Relaxed structures: R-3c RhF3(10-14) on R-3m LaSb5O12(10-14)

2 cells of RhF3(10-14) on 1 of LaSb5O12(10-14), with [20-2-1] along [1-210]; the film is strained by +3.7% and +1.4% in the plane and −2.1% along its normal. The learned potential PET-MAD placed the film on the substrate, for up to three pairs of terminations. DFT then relaxed up to 6 Å on each side of the interface, with the rest of the substrate held and the rest of the film rigid, and the same atoms of each slab alone.

The interface (108 F, 6 La, 72 O, 36 Rh and 30 Sb atoms), relaxed in r2SCAN+rVV10:
252
Lattice="7.285 0 0 0 10.0328 0 0 0 57.6" pbc="T T F"
O 6.77 6.853 6.516
Sb 1.395 6.345 6.799
O 0.045 0.133 7.417
Sb 0.007 2.056 7.485
O 6.149 7.578 7.601
O 1.693 7.929 7.85
O 1.347 5.138 8.388
O 5.78 2.18 8.747
Sb 0.101 8.704 8.714
O 1.456 2.24 8.791
O 5.606 5.07 8.786
La 3.761 3.837 8.996
O 3.626 1.197 9.75
Sb 7.187 5.265 9.895
O 5.926 9.453 9.886
O 1.364 9.505 10.023
O 0.037 7.252 10.1
Sb 5.441 1.246 10.485
Sb 1.82 1.316 10.524
O 3.579 5.37 10.89
Sb 3.642 7.369 10.89
O 4.994 3.119 11.074
O 2.269 3.16 11.076
O 7.256 1.448 11.236
O 5.054 0.375 12.221
O 5.095 7.429 12.222
O 2.218 7.477 12.25
La 0.008 8.916 12.202
O 2.187 0.461 12.279
Sb 3.637 3.921 12.272
O 0 6.421 13.222
O 2.272 4.724 13.425
O 5.013 4.724 13.425
Sb 3.642 0.519 13.629
O 3.642 2.501 13.628
Sb 1.821 6.568 13.97
Sb 5.464 6.568 13.97
O 0 0.602 14.313
Sb 0 2.583 14.312
O 1.371 8.411 14.516
O 5.914 8.411 14.516
O 3.642 6.715 14.719
O 1.438 2.691 15.671
O 5.847 2.691 15.671
La 3.642 4.196 15.69
O 1.438 5.702 15.708
O 5.847 5.702 15.708
Sb 0 9.213 15.69
O 3.642 1.678 16.66
O 1.371 10.014 16.864
O 5.914 10.014 16.864
Sb 0 5.809 17.067
O 0 7.791 17.066
Sb 1.821 1.825 17.409
Sb 5.464 1.825 17.409
O 3.642 5.891 17.751
Sb 3.642 7.873 17.75
O 2.272 3.668 17.954
O 5.013 3.668 17.954
O 0 1.972 18.157
O 2.204 0.959 19.146
O 5.081 0.959 19.146
Sb 3.642 4.47 19.128
O 2.204 7.98 19.109
O 5.081 7.98 19.109
La 0 9.486 19.128
O 0 6.968 20.098
O 2.272 5.271 20.302
O 5.013 5.271 20.302
Sb 3.642 1.066 20.506
O 3.642 3.048 20.504
Sb 1.821 7.114 20.847
Sb 5.464 7.114 20.847
O 0 1.149 21.19
Sb 0 3.13 21.188
O 1.371 8.958 21.392
O 5.914 8.958 21.392
O 3.642 7.261 21.596
O 1.486 3.189 22.506
O 5.931 3.315 22.619
La 3.688 4.739 22.61
O 5.874 6.241 22.566
O 1.456 6.326 22.631
Sb 7.263 9.772 22.558
O 3.734 2.257 23.546
O 1.407 0.49 23.698
O 5.937 0.592 23.718
Sb 7.275 6.383 23.964
O 7.089 8.366 23.951
Sb 1.901 2.354 24.254
Sb 5.559 2.42 24.348
Sb 3.45 8.349 24.292
O 3.766 6.394 24.615
O 2.318 4.219 24.764
O 5.061 4.227 24.956
O 0.123 2.437 25.063
O 1.896 8.121 25.53
O 2.38 1.284 25.877
O 4.311 8.748 26.026
La 0.154 9.971 25.962
O 5.238 1.509 26.053
Sb 3.599 5.008 26.083
O 2.07 5.949 27.082
O 3.389 3.513 27.245
Sb 3.707 1.655 27.268
Sb 3.028 7.811 27.253
O 4.571 6.286 27.357
O 1.724 9.307 27.672
F 5.825 3.99 28.144
F 1.918 1.869 28.43
F 4.615 8.648 28.422
F 6.692 0.573 28.482
F 7.021 6.304 28.99
F 2.402 7.376 29.096
Rh 4.744 0.404 29.244
Rh 5.178 5.464 29.182
Rh 1.281 0.261 29.326
Rh 1.592 5.591 29.305
F 3.374 4.748 29.52
F 0.82 3.84 29.997
F 3.046 9.934 29.998
F 4.6 2.227 30.053
F 4.439 7.013 30.244
F 0.533 8.682 30.158
F 5.587 4.606 30.969
F 5.433 9.566 30.989
F 1.428 1.295 31.063
F 1.572 6.136 31.192
F 6.529 2.215 31.882
Rh 1.041 3.022 31.868
Rh 4.745 3.021 31.869
F 2.893 3.772 31.885
F 6.496 7.132 31.907
Rh 1.009 7.914 31.916
Rh 4.71 7.958 31.921
F 2.852 8.672 32.016
F 4.005 1.363 32.709
F 0.323 4.647 32.75
F 3.983 6.312 32.728
F 0.34 9.598 32.737
F 1.399 2.139 33.65
F 5.054 3.834 33.651
F 1.399 7.155 33.65
F 5.054 8.85 33.651
Rh 0.7 0.48 34.475
Rh 4.343 0.48 34.475
F 6.161 1.275 34.472
F 2.524 4.705 34.47
Rh 0.7 5.496 34.475
Rh 4.343 5.496 34.475
F 6.161 6.291 34.472
F 2.524 9.722 34.47
F 3.63 2.143 35.299
F 0 3.84 35.304
F 3.63 7.159 35.299
F 0 8.856 35.304
F 1.074 1.326 36.228
F 4.704 4.647 36.227
F 1.074 6.342 36.228
F 4.704 9.664 36.227
F 5.829 2.197 37.047
F 2.182 3.783 37.049
F 5.829 7.213 37.047
F 2.182 8.8 37.049
Rh 0.363 2.988 37.052
Rh 4.005 2.988 37.052
Rh 0.363 8.005 37.052
Rh 4.005 8.004 37.052
F 3.305 1.331 37.881
F 6.935 4.651 37.876
F 3.305 6.348 37.881
F 6.935 9.667 37.876
F 0.724 2.139 38.804
F 4.379 3.834 38.805
F 0.724 7.155 38.804
F 4.379 8.85 38.805
Rh 0.025 0.48 39.629
Rh 3.668 0.48 39.629
F 5.486 1.275 39.626
F 1.85 4.705 39.624
Rh 0.025 5.496 39.629
Rh 3.668 5.496 39.629
F 5.486 6.291 39.626
F 1.85 9.722 39.624
F 2.955 2.143 40.453
F 6.61 3.84 40.458
F 2.955 7.159 40.453
F 6.61 8.856 40.458
F 0.399 1.326 41.382
F 4.029 4.647 41.381
F 0.399 6.342 41.382
F 4.029 9.664 41.381
F 5.155 2.197 42.201
Rh 3.33 2.988 42.206
Rh 6.973 2.988 42.206
F 1.506 3.783 42.203
F 5.155 7.213 42.201
Rh 3.33 8.004 42.206
Rh 6.973 8.005 42.206
F 1.506 8.8 42.203
F 2.63 1.331 43.035
F 6.26 4.651 43.03
F 2.63 6.348 43.035
F 6.26 9.667 43.03
F 0.049 2.139 43.958
F 3.704 3.834 43.959
F 0.049 7.155 43.958
F 3.704 8.85 43.959
Rh 2.993 0.48 44.783
Rh 6.635 0.48 44.783
F 4.811 1.275 44.78
F 1.175 4.705 44.778
Rh 2.993 5.496 44.783
Rh 6.635 5.496 44.783
F 4.811 6.291 44.78
F 1.175 9.722 44.778
F 2.28 2.143 45.607
F 5.935 3.84 45.612
F 2.28 7.159 45.607
F 5.935 8.856 45.612
F 7.004 1.339 46.529
F 3.362 4.639 46.533
F 7.004 6.355 46.529
F 3.362 9.655 46.533
F 4.5 2.196 47.383
Rh 2.675 2.981 47.374
Rh 6.321 2.999 47.378
F 0.857 3.789 47.388
F 4.5 7.212 47.383
Rh 2.675 7.997 47.374
Rh 6.321 8.015 47.378
F 0.857 8.805 47.388
F 1.961 1.319 48.228
F 5.61 4.664 48.227
F 1.961 6.335 48.228
F 5.61 9.68 48.227
F 6.699 2.155 49.106
F 3.051 3.825 49.1
F 6.699 7.171 49.106
F 3.051 8.841 49.1
Rh 2.315 0.489 49.965
Rh 5.955 0.476 49.963
Rh 2.315 5.505 49.965
Rh 5.955 5.492 49.963
F 4.144 1.288 50.06
F 0.501 4.699 50.077
F 4.144 6.304 50.06
F 0.501 9.715 50.077
F 1.697 1.889 51.046
F 5.321 4.095 51.038
F 1.697 6.905 51.046
F 5.321 9.111 51.038

The strained slab of R-3c RhF3(10-14) alone (108 F and 36 Rh atoms), relaxed in r2SCAN+rVV10:
144
Lattice="7.285 0 0 0 10.0328 0 0 0 35.84" pbc="T T F"
F 2.053 1.94 6.607
F 5.696 4.028 6.608
F 2.052 6.957 6.606
F 5.697 9.045 6.608
Rh 1.411 0.492 7.625
Rh 5.053 0.46 7.625
F 6.866 1.269 7.557
F 3.223 4.699 7.556
Rh 1.41 5.509 7.624
Rh 5.053 5.476 7.625
F 6.865 6.286 7.557
F 3.223 9.715 7.557
F 4.296 2.145 8.459
F 0.657 3.823 8.459
F 4.297 7.161 8.459
F 0.657 8.839 8.459
F 1.734 1.301 9.354
F 5.376 4.664 9.353
F 1.733 6.318 9.353
F 5.377 9.682 9.354
F 6.489 2.184 10.172
Rh 1.027 2.973 10.177
Rh 4.671 2.993 10.178
F 2.847 3.781 10.177
F 6.489 7.2 10.172
Rh 1.027 7.989 10.177
Rh 4.671 8.01 10.178
F 2.847 8.797 10.177
F 3.982 1.335 11.018
F 0.338 4.63 11.018
F 3.983 6.352 11.018
F 0.337 9.647 11.018
F 1.41 2.133 11.94
F 5.065 3.828 11.941
F 1.41 7.149 11.94
F 5.065 8.845 11.941
Rh 0.712 0.474 12.765
Rh 4.354 0.474 12.766
F 6.173 1.269 12.762
F 2.536 4.699 12.761
Rh 0.712 5.49 12.765
Rh 4.354 5.49 12.766
F 6.173 6.285 12.762
F 2.536 9.716 12.761
F 3.641 2.137 13.59
F 0.011 3.834 13.594
F 3.641 7.153 13.59
F 0.011 8.85 13.594
F 1.085 1.32 14.518
F 4.715 4.641 14.517
F 1.085 6.336 14.518
F 4.715 9.658 14.517
F 5.841 2.191 15.338
Rh 0.374 2.982 15.343
Rh 4.017 2.982 15.342
F 2.193 3.777 15.339
F 5.841 7.208 15.338
Rh 0.374 7.999 15.343
Rh 4.017 7.998 15.342
F 2.193 8.794 15.339
F 3.317 1.325 16.171
F 6.946 4.645 16.166
F 3.317 6.342 16.171
F 6.946 9.661 16.166
F 0.735 2.133 17.094
F 4.39 3.828 17.095
F 0.735 7.149 17.094
F 4.39 8.845 17.095
Rh 0.037 0.474 17.919
Rh 3.679 0.474 17.92
F 5.498 1.269 17.916
F 1.861 4.699 17.915
Rh 0.037 5.49 17.919
Rh 3.679 5.49 17.92
F 5.498 6.285 17.916
F 1.861 9.716 17.915
F 2.966 2.137 18.744
F 6.621 3.834 18.748
F 2.966 7.153 18.744
F 6.621 8.85 18.748
F 0.41 1.32 19.672
F 4.04 4.641 19.671
F 0.41 6.336 19.672
F 4.04 9.658 19.671
F 5.166 2.191 20.492
Rh 3.342 2.982 20.496
Rh 6.984 2.982 20.497
F 1.518 3.777 20.493
F 5.166 7.208 20.492
Rh 3.342 7.998 20.496
Rh 6.984 7.999 20.497
F 1.518 8.794 20.493
F 2.642 1.325 21.325
F 6.271 4.645 21.321
F 2.642 6.342 21.325
F 6.271 9.661 21.321
F 0.06 2.133 22.248
F 3.716 3.828 22.249
F 0.06 7.149 22.248
F 3.716 8.845 22.249
Rh 3.004 0.474 23.074
Rh 6.647 0.474 23.073
F 4.823 1.269 23.07
F 1.186 4.699 23.069
Rh 3.004 5.49 23.074
Rh 6.647 5.49 23.073
F 4.823 6.285 23.07
F 1.186 9.716 23.069
F 2.291 2.137 23.898
F 5.946 3.834 23.902
F 2.291 7.153 23.898
F 5.946 8.85 23.902
F 7.015 1.333 24.819
F 3.373 4.633 24.823
F 7.015 6.35 24.819
F 3.373 9.65 24.823
F 4.511 2.19 25.674
Rh 2.687 2.975 25.664
Rh 6.332 2.993 25.668
F 0.868 3.783 25.678
F 4.511 7.206 25.674
Rh 2.687 7.991 25.664
Rh 6.332 8.009 25.668
F 0.868 8.799 25.678
F 1.972 1.313 26.519
F 5.621 4.658 26.517
F 1.972 6.33 26.519
F 5.621 9.674 26.517
F 6.711 2.149 27.396
F 3.062 3.819 27.39
F 6.711 7.165 27.396
F 3.062 8.835 27.39
Rh 2.326 0.483 28.255
Rh 5.966 0.47 28.254
Rh 2.326 5.5 28.255
Rh 5.966 5.487 28.254
F 4.155 1.282 28.35
F 0.513 4.693 28.367
F 4.155 6.298 28.35
F 0.513 9.71 28.367
F 1.708 1.883 29.336
F 5.332 4.089 29.329
F 1.708 6.899 29.336
F 5.332 9.105 29.329

The interface (108 F, 6 La, 72 O, 36 Rh and 30 Sb atoms), relaxed in r2SCAN+rVV10:
252
Lattice="7.285 0 0 0 10.0328 0 0 0 60.48" pbc="T T F"
O 6.77 6.853 7.357
Sb 1.395 6.345 7.64
O 0.045 0.133 8.258
Sb 0.007 2.056 8.326
O 6.149 7.578 8.442
O 1.693 7.929 8.691
O 1.347 5.138 9.229
O 1.456 2.24 9.632
O 5.78 2.18 9.588
O 5.606 5.07 9.627
Sb 0.101 8.704 9.555
La 3.761 3.837 9.837
O 3.626 1.197 10.591
Sb 7.187 5.265 10.736
O 5.926 9.453 10.727
O 0.037 7.252 10.941
O 1.364 9.505 10.864
Sb 5.441 1.246 11.326
Sb 1.82 1.316 11.365
O 3.579 5.37 11.731
Sb 3.642 7.369 11.732
O 4.994 3.119 11.915
O 2.269 3.16 11.917
O 7.256 1.448 12.078
La 0.008 8.916 13.043
O 5.054 0.375 13.062
O 2.187 0.461 13.12
Sb 3.637 3.921 13.114
O 5.095 7.429 13.063
O 2.218 7.477 13.091
O 0 6.421 14.063
O 2.272 4.724 14.266
O 5.013 4.724 14.266
Sb 3.642 0.519 14.47
O 3.642 2.501 14.469
Sb 1.821 6.568 14.811
Sb 5.464 6.568 14.811
O 0 0.602 15.154
Sb 0 2.583 15.153
O 1.371 8.411 15.357
O 5.914 8.411 15.357
O 3.642 6.715 15.56
O 1.438 2.691 16.512
O 5.847 2.691 16.512
La 3.642 4.196 16.531
O 1.438 5.702 16.549
O 5.847 5.702 16.549
Sb 0 9.213 16.531
O 3.642 1.678 17.501
O 1.371 10.014 17.705
O 5.914 10.014 17.705
Sb 0 5.809 17.908
O 0 7.791 17.907
Sb 1.821 1.825 18.25
Sb 5.464 1.825 18.25
O 3.642 5.891 18.592
Sb 3.642 7.873 18.591
O 2.272 3.668 18.795
O 5.013 3.668 18.795
O 0 1.972 18.998
O 2.204 0.959 19.988
O 5.081 0.959 19.988
Sb 3.642 4.47 19.969
O 2.204 7.98 19.95
O 5.081 7.98 19.95
La 0 9.486 19.969
O 0 6.968 20.939
O 2.272 5.271 21.143
O 5.013 5.271 21.143
Sb 3.642 1.066 21.347
O 3.642 3.048 21.345
Sb 1.821 7.114 21.688
Sb 5.464 7.114 21.688
O 0 1.149 22.031
Sb 0 3.13 22.029
O 1.371 8.958 22.233
O 5.914 8.958 22.233
O 3.642 7.261 22.437
O 5.84 3.184 23.397
O 1.405 3.284 23.444
O 1.419 6.237 23.406
O 5.852 6.274 23.438
Sb 0.001 9.759 23.392
La 3.649 4.734 23.462
O 3.604 2.2 24.395
O 1.356 0.522 24.55
O 5.888 0.466 24.572
Sb 0.011 6.333 24.785
O 0.091 8.322 24.784
Sb 3.686 8.386 25.097
Sb 5.426 2.302 25.157
Sb 1.779 2.371 25.16
O 3.59 6.387 25.341
O 4.984 4.132 25.69
O 7.237 2.408 25.883
O 2.269 4.154 25.868
O 5.144 8.525 26.525
O 2.575 8.573 26.736
O 2.141 1.42 26.819
La 0.03 9.88 26.754
O 5.024 1.419 26.91
Sb 3.714 4.978 26.941
O 5.173 6.115 27.558
Sb 3.987 7.656 27.931
O 2.642 6.215 28.058
Sb 3.547 1.524 28.23
O 3.779 3.63 28.451
F 0.254 8.568 28.748
F 0.548 2.475 28.946
O 4.01 9.293 28.982
F 5.109 1.911 29.863
F 4.843 7.119 29.852
F 6.13 4.311 30.376
Rh 4.302 3.544 30.526
Rh 0.644 3.485 30.563
F 2.411 7.942 30.627
F 2.49 2.733 30.724
Rh 0.582 8.779 30.703
Rh 4.244 8.697 30.796
F 6.051 9.532 30.788
F 0.003 1.869 31.436
F 3.587 5.256 31.4
F 7.281 6.986 31.415
F 3.48 0.352 31.503
F 0.974 4.508 32.289
F 4.669 2.862 32.381
F 0.986 9.43 32.526
F 4.65 7.811 32.555
F 5.751 0.366 33.25
Rh 0.304 1.119 33.246
Rh 3.931 1.187 33.219
F 5.769 5.328 33.172
Rh 0.301 6.136 33.189
Rh 3.939 6.104 33.211
F 2.125 6.914 33.218
F 2.105 1.946 33.252
F 6.889 2.798 34.028
F 3.214 4.438 34.025
F 6.871 7.773 34.06
F 3.226 9.557 34.059
F 0.664 0.278 34.968
F 4.294 1.973 34.968
F 0.664 5.295 34.968
F 4.294 6.99 34.968
F 1.771 2.837 35.789
Rh 3.595 3.633 35.793
Rh 7.238 3.633 35.793
F 5.419 4.424 35.788
F 1.771 7.854 35.789
Rh 3.595 8.649 35.793
Rh 7.238 8.649 35.793
F 5.419 9.44 35.788
F 2.895 0.273 36.621
F 6.525 1.97 36.617
F 2.895 5.289 36.621
F 6.525 6.986 36.617
F 3.969 2.787 37.546
F 0.314 4.482 37.545
F 3.969 7.803 37.546
F 0.314 9.498 37.545
F 5.076 0.329 38.366
Rh 3.258 1.124 38.37
Rh 6.9 1.125 38.37
F 1.439 1.915 38.365
F 5.076 5.346 38.366
Rh 3.258 6.141 38.37
Rh 6.9 6.141 38.37
F 1.439 6.932 38.365
F 6.2 2.781 39.198
F 2.545 4.478 39.194
F 6.2 7.798 39.198
F 2.545 9.494 39.194
F 7.274 0.278 40.123
F 3.619 1.973 40.122
F 7.274 5.295 40.123
F 3.619 6.99 40.122
F 1.096 2.837 40.943
Rh 2.92 3.633 40.947
Rh 6.563 3.633 40.947
F 4.745 4.424 40.942
F 1.096 7.854 40.943
Rh 2.92 8.649 40.947
Rh 6.563 8.649 40.947
F 4.745 9.44 40.942
F 2.22 0.273 41.775
F 5.85 1.97 41.771
F 2.22 5.289 41.775
F 5.85 6.986 41.771
F 3.294 2.787 42.7
F 6.924 4.482 42.699
F 3.294 7.803 42.7
F 6.924 9.498 42.699
F 4.401 0.329 43.52
Rh 2.583 1.124 43.524
Rh 6.225 1.125 43.524
F 0.764 1.915 43.519
F 4.401 5.346 43.52
Rh 2.583 6.141 43.524
Rh 6.225 6.141 43.524
F 0.764 6.932 43.519
F 1.87 4.478 44.348
F 1.87 9.494 44.348
F 5.525 2.781 44.352
F 5.525 7.798 44.352
F 6.599 0.278 45.277
F 2.944 1.973 45.276
F 6.599 5.295 45.277
F 2.944 6.99 45.276
F 0.421 2.837 46.097
Rh 2.245 3.633 46.101
Rh 5.888 3.633 46.101
F 4.069 4.424 46.096
F 0.421 7.854 46.097
Rh 2.245 8.649 46.101
Rh 5.888 8.649 46.101
F 4.069 9.44 46.096
F 1.545 0.273 46.929
F 5.175 1.97 46.925
F 1.545 5.289 46.929
F 5.175 6.986 46.925
F 2.616 2.787 47.851
F 6.243 4.485 47.852
F 2.616 7.803 47.851
F 6.243 9.502 47.852
F 3.73 0.329 48.711
Rh 1.904 1.124 48.679
Rh 5.556 1.127 48.69
F 0.087 1.921 48.679
F 3.73 5.346 48.711
Rh 1.904 6.14 48.679
Rh 5.556 6.143 48.69
F 0.087 6.937 48.679
F 4.835 2.791 49.527
F 1.204 4.497 49.517
F 4.835 7.808 49.527
F 1.204 9.513 49.517
F 5.938 0.284 50.428
F 5.938 5.3 50.428
F 2.238 1.93 50.473
F 2.238 6.946 50.473
Rh 1.61 3.597 51.305
Rh 5.208 3.592 51.268
Rh 1.61 8.613 51.305
Rh 5.208 8.609 51.268
F 7.047 2.829 51.371
F 3.408 4.412 51.368
F 7.047 7.845 51.371
F 3.408 9.428 51.368
F 4.627 2.132 52.275
F 4.627 7.149 52.275
F 1.784 2.908 53.025
F 1.784 7.925 53.025

The strained slab of R-3c RhF3(10-14) alone (108 F and 36 Rh atoms), relaxed in r2SCAN+rVV10:
144
Lattice="7.285 0 0 0 10.0328 0 0 0 38.4" pbc="T T F"
F 0.376 2.676 7.147
F 0.376 7.693 7.147
F 4.818 1.845 7.948
F 4.818 6.862 7.948
F 6.035 4.155 8.834
F 6.035 9.171 8.834
F 2.398 2.577 8.854
Rh 4.229 3.348 8.901
Rh 0.562 3.365 8.871
F 2.398 7.593 8.854
Rh 0.562 8.381 8.871
Rh 4.229 8.364 8.901
F 3.493 0.045 9.729
F 7.215 1.713 9.682
F 3.493 5.061 9.729
F 7.215 6.729 9.682
F 4.574 2.582 10.639
F 4.574 7.598 10.639
F 0.935 4.262 10.669
F 0.935 9.278 10.669
F 5.699 0.116 11.44
F 5.699 5.132 11.44
Rh 0.243 0.905 11.47
Rh 3.87 0.908 11.453
F 2.056 1.704 11.476
Rh 0.243 5.922 11.47
Rh 3.87 5.924 11.453
F 2.056 6.721 11.476
F 6.807 2.571 12.29
F 3.178 4.27 12.292
F 6.807 7.587 12.29
F 3.178 9.287 12.292
F 0.608 0.062 13.216
F 4.238 1.757 13.215
F 0.608 5.078 13.216
F 4.238 6.773 13.215
F 1.716 2.621 14.037
Rh 3.539 3.416 14.04
Rh 7.182 3.416 14.041
F 5.364 4.207 14.036
F 1.716 7.637 14.037
Rh 3.539 8.432 14.04
Rh 7.182 8.432 14.041
F 5.364 9.223 14.036
F 2.839 0.056 14.869
F 6.469 1.753 14.864
F 2.839 5.073 14.869
F 6.469 6.769 14.864
F 3.913 2.57 15.793
F 0.258 4.265 15.792
F 3.913 7.586 15.793
F 0.258 9.281 15.792
F 5.021 0.113 16.614
Rh 3.202 0.908 16.618
Rh 6.845 0.908 16.617
F 1.384 1.699 16.613
F 5.021 5.129 16.614
Rh 3.202 5.924 16.618
Rh 6.845 5.924 16.617
F 1.384 6.715 16.613
F 6.144 2.564 17.446
F 2.489 4.261 17.442
F 6.144 7.581 17.446
F 2.489 9.278 17.442
F 7.218 0.062 18.37
F 3.563 1.757 18.369
F 7.218 5.078 18.37
F 3.563 6.773 18.369
F 1.041 2.621 19.191
Rh 2.865 3.416 19.194
Rh 6.507 3.416 19.195
F 4.689 4.207 19.189
F 1.041 7.637 19.191
Rh 2.865 8.432 19.194
Rh 6.507 8.432 19.195
F 4.689 9.223 19.189
F 2.164 0.056 20.023
F 5.794 1.753 20.018
F 2.164 5.073 20.023
F 5.794 6.769 20.018
F 3.238 2.57 20.947
F 6.868 4.265 20.946
F 3.238 7.586 20.947
F 6.868 9.281 20.946
F 4.346 0.113 21.768
Rh 2.527 0.908 21.772
Rh 6.17 0.908 21.771
F 0.709 1.699 21.767
F 4.346 5.129 21.768
Rh 2.527 5.924 21.772
Rh 6.17 5.924 21.771
F 0.709 6.715 21.767
F 5.469 2.564 22.6
F 1.814 4.261 22.596
F 5.469 7.581 22.6
F 1.814 9.278 22.596
F 6.543 0.062 23.524
F 2.888 1.757 23.523
F 6.543 5.078 23.524
F 2.888 6.773 23.523
F 0.366 2.621 24.345
Rh 2.19 3.416 24.348
Rh 5.832 3.416 24.349
F 4.014 4.207 24.343
F 0.366 7.637 24.345
Rh 2.19 8.432 24.348
Rh 5.832 8.432 24.349
F 4.014 9.223 24.343
F 1.489 0.056 25.177
F 5.119 1.753 25.172
F 1.489 5.073 25.177
F 5.119 6.769 25.172
F 2.561 2.57 26.099
F 6.187 4.269 26.1
F 2.561 7.586 26.099
F 6.187 9.285 26.1
Rh 1.848 0.907 26.927
Rh 5.5 0.91 26.938
F 0.031 1.704 26.927
Rh 1.848 5.923 26.927
Rh 5.5 5.926 26.938
F 0.031 6.72 26.927
F 3.674 0.113 26.959
F 3.674 5.129 26.959
F 4.779 2.574 27.775
F 1.148 4.28 27.765
F 4.779 7.591 27.775
F 1.148 9.296 27.765
F 5.882 0.067 28.676
F 2.183 1.713 28.72
F 5.882 5.083 28.676
F 2.183 6.729 28.72
Rh 5.152 3.376 29.515
Rh 5.152 8.392 29.515
F 6.992 2.612 29.619
Rh 1.554 3.38 29.553
F 3.352 4.195 29.616
F 6.992 7.628 29.619
Rh 1.554 8.396 29.553
F 3.352 9.212 29.616
F 4.572 1.915 30.523
F 4.572 6.932 30.523
F 1.729 2.692 31.273
F 1.729 7.708 31.273
